Relaxed point defects in NaRh4Ge6 (I-42m)

Each is one defect in a periodic cell, named by the atoms that it adds and removes. Nearby atoms may have rearranged, and its site needn't be the most stable one. Unless it was free, the lattice is the bulk crystal's, which may come from another functional.

One Na vacancy (Ge36Na5Rh24), relaxed in r2SCAN:
65
Lattice="-6.4936 0 9.0145 0 0 -18.029 16.2341 -9.7405 -13.5217" pbc="T T T"
Ge 12.987 -9.731 -27.043
Rh 11.834 -7.648 -23.291
Rh 7.671 -5.321 -23.283
Ge 9.74 -6.546 -22.536
Ge 11.915 -7.568 -20.705
Ge 7.575 -5.41 -20.693
Ge 8.71 -8.715 -19.949
Ge 4.318 -4.319 -19.868
Rh 10.913 -8.569 -18.79
Na 6.494 -6.494 -18.029
Ge 9.738 -6.495 -18.038
Rh 8.579 -8.578 -17.289
Rh 4.409 -4.405 -17.277
Rh 2.092 -2.091 -17.278
Ge 10.818 -8.666 -16.193
Ge 2.167 -4.324 -16.188
Ge 7.578 -7.578 -15.37
Ge 5.412 -5.41 -15.365
Ge 1.028 -1.025 -15.444
Rh 11.811 -7.673 -14.269
Rh 7.657 -5.333 -14.278
Rh -1.172 -1.172 -14.282
Ge 9.74 -6.498 -13.522
Ge 0.006 -3.245 -13.535
Na 3.247 -3.243 -13.522
Rh 7.669 -7.673 -12.774
Rh 5.317 -5.321 -12.775
Rh 1.163 -1.162 -12.781
Ge 11.903 -7.578 -11.673
Ge 7.563 -5.428 -11.685
Ge -1.078 -1.075 -11.688
Ge 8.663 -8.666 -10.851
Ge 4.326 -4.324 -10.855
Ge 2.164 -2.159 -10.86
Rh 10.902 -8.578 -9.755
Rh 2.084 -4.405 -9.766
Rh -2.073 -2.069 -9.766
Na 6.494 -6.492 -9.014
Ge 9.742 -6.495 -9.005
Ge 0 -3.239 -9.014
Ge -3.294 0 -9.018
Na 0 -0.002 -9.014
Rh 8.568 -8.569 -8.253
Rh 4.425 -4.423 -8.264
Rh 2.073 -2.069 -8.263
Ge 2.176 -4.319 -7.176
Ge -2.164 -2.159 -7.169
Ge 10.77 -8.715 -7.095
Ge 7.566 -7.568 -6.339
Ge 5.424 -5.428 -6.344
Ge 1.078 -1.075 -6.341
Rh -1.163 -1.162 -5.248
Na 3.247 -3.253 -4.507
Ge -0.006 -3.245 -4.494
Ge -3.247 -0.008 -4.507
Rh 7.647 -7.648 -3.752
Rh 5.33 -5.333 -3.751
Rh 1.172 -1.172 -3.747
Ge -1.028 -1.025 -2.585
Ge 2.173 -2.177 -1.835
Rh 2.068 -4.423 -0.75
Rh -2.092 -2.091 -0.751
Ge 0 -3.197 0
Ge -3.199 0 0.004
Ge -2.173 -2.177 1.835

One Rh vacancy (Ge36Na6Rh23), relaxed in r2SCAN:
65
Lattice="-6.4936 0 9.0145 0 0 -18.029 16.2341 -9.7405 -13.5217" pbc="T T T"
Rh 11.8 -7.715 -23.319
Rh 7.731 -5.255 -23.289
Ge 13.047 -9.735 -22.572
Ge 9.772 -6.465 -22.58
Ge 11.687 -7.855 -20.778
Ge 7.641 -5.332 -20.715
Ge 8.761 -8.605 -19.866
Ge 4.411 -4.386 -19.849
Na 6.499 -6.506 -18.091
Ge 9.55 -6.402 -17.891
Rh 8.67 -8.557 -17.281
Rh 4.484 -4.471 -17.281
Rh 2.025 -1.981 -17.282
Ge 2.241 -4.213 -16.177
Ge 10.766 -8.683 -16.076
Ge 7.572 -7.556 -15.353
Ge 5.507 -5.485 -15.376
Ge 1.089 -0.818 -15.389
Rh 7.736 -5.295 -14.267
Rh -1.16 -1.126 -14.33
Rh 11.787 -7.71 -14.233
Ge 0.001 -3.206 -13.568
Ge 13.038 -9.739 -13.486
Ge 9.747 -6.498 -13.505
Na 3.28 -3.277 -13.411
Rh 1.137 -1.009 -12.811
Rh 7.586 -7.617 -12.726
Rh 5.404 -5.452 -12.732
Ge 11.903 -7.602 -11.675
Ge 7.653 -5.365 -11.678
Ge -1.149 -1.122 -11.743
Ge 2.091 -2.042 -10.859
Ge 8.602 -8.666 -10.817
Ge 4.408 -4.446 -10.821
Rh 10.888 -8.565 -9.757
Rh 2.135 -4.299 -9.794
Rh -2.129 -2.133 -9.795
Na 6.462 -6.575 -9.182
Ge 9.711 -6.485 -8.998
Ge -0.001 -3.239 -8.993
Na -0.092 -0.01 -8.955
Rh 8.53 -8.585 -8.26
Rh 4.484 -4.504 -8.279
Rh 2.029 -2.008 -8.279
Ge 10.775 -8.687 -7.195
Ge 2.241 -4.223 -7.154
Ge -2.227 -2.236 -7.167
Ge 5.518 -5.49 -6.362
Ge 1.042 -1.047 -6.355
Ge 7.546 -7.524 -6.34
Rh -1.17 -1.234 -5.268
Ge -0.006 -3.3 -4.505
Na 3.286 -3.24 -4.438
Ge -3.208 -0.143 -4.442
Rh 5.395 -5.354 -3.755
Rh 1.148 -1.175 -3.77
Rh 7.658 -7.604 -3.728
Ge -1.123 -1.154 -2.702
Ge 2.102 -2.119 -1.826
Rh -2.145 -2.167 -0.78
Rh 2.149 -4.34 -0.748
Na -0.092 -0.014 -0.069
Ge 0.01 -3.249 0.039
Ge -2.201 -2.225 1.822
Ge -3.247 -0.007 4.485

One Ge vacancy (Ge35Na6Rh24), relaxed in r2SCAN:
65
Lattice="-6.4936 0 9.0145 0 0 -18.029 16.2341 -9.7405 -13.5217" pbc="T T T"
Rh 11.946 -7.666 -23.348
Rh 7.535 -5.326 -23.335
Na 9.74 -9.654 -22.536
Ge 13.009 -9.731 -22.515
Ge 11.724 -7.543 -20.805
Ge 7.757 -5.447 -20.794
Ge 8.621 -8.65 -19.883
Ge 4.331 -4.326 -19.845
Rh 10.898 -8.581 -18.814
Ge 12.987 -9.728 -18.029
Na 6.494 -6.461 -18.029
Ge 9.741 -6.494 -18.05
Rh 8.594 -8.592 -17.289
Rh 2.097 -2.098 -17.268
Rh 4.386 -4.393 -17.244
Ge 10.838 -8.646 -16.211
Ge 2.119 -4.356 -16.17
Ge 7.617 -7.581 -15.373
Ge 1.075 -1.09 -15.367
Ge 5.23 -5.447 -15.264
Rh 11.803 -7.635 -14.31
Rh 7.681 -5.35 -14.319
Rh -1.177 -1.169 -14.279
Na 9.74 -9.725 -13.522
Ge 12.965 -9.731 -13.543
Ge 9.74 -6.495 -13.522
Ge -0.033 -3.257 -13.507
Na 3.247 -3.334 -13.522
Rh 1.153 -1.158 -12.784
Rh 7.678 -7.635 -12.733
Rh 5.453 -5.326 -12.722
Ge 11.864 -7.581 -11.67
Ge 7.613 -5.409 -11.677
Ge -1.076 -1.085 -11.676
Ge 4.374 -4.356 -10.874
Ge 2.159 -2.152 -10.872
Ge 8.643 -8.646 -10.833
Rh 10.887 -8.592 -9.755
Rh 2.108 -4.393 -9.8
Rh -2.067 -2.074 -9.75
Ge 12.987 -9.739 -9.014
Na 6.494 -6.53 -9.014
Ge 9.74 -6.494 -8.994
Ge 0 -3.281 -9.014
Rh 4.413 -4.414 -8.278
Rh 2.067 -2.074 -8.279
Rh 8.583 -8.581 -8.229
Ge 10.86 -8.65 -7.161
Ge 2.162 -4.326 -7.198
Ge -2.159 -2.152 -7.157
Ge 5.375 -5.409 -6.352
Ge 1.076 -1.085 -6.353
Ge 7.757 -7.543 -6.239
Rh -1.153 -1.158 -5.245
Ge 0.033 -3.257 -4.522
Na 3.247 -3.263 -4.507
Rh 7.535 -7.666 -3.696
Rh 5.306 -5.35 -3.709
Rh 1.177 -1.169 -3.75
Ge -1.075 -1.09 -2.661
Ge 2.182 -2.172 -1.833
Rh -2.097 -2.098 -0.761
Rh 2.08 -4.414 -0.737
Ge 0 -3.225 0
Ge -2.182 -2.172 1.833
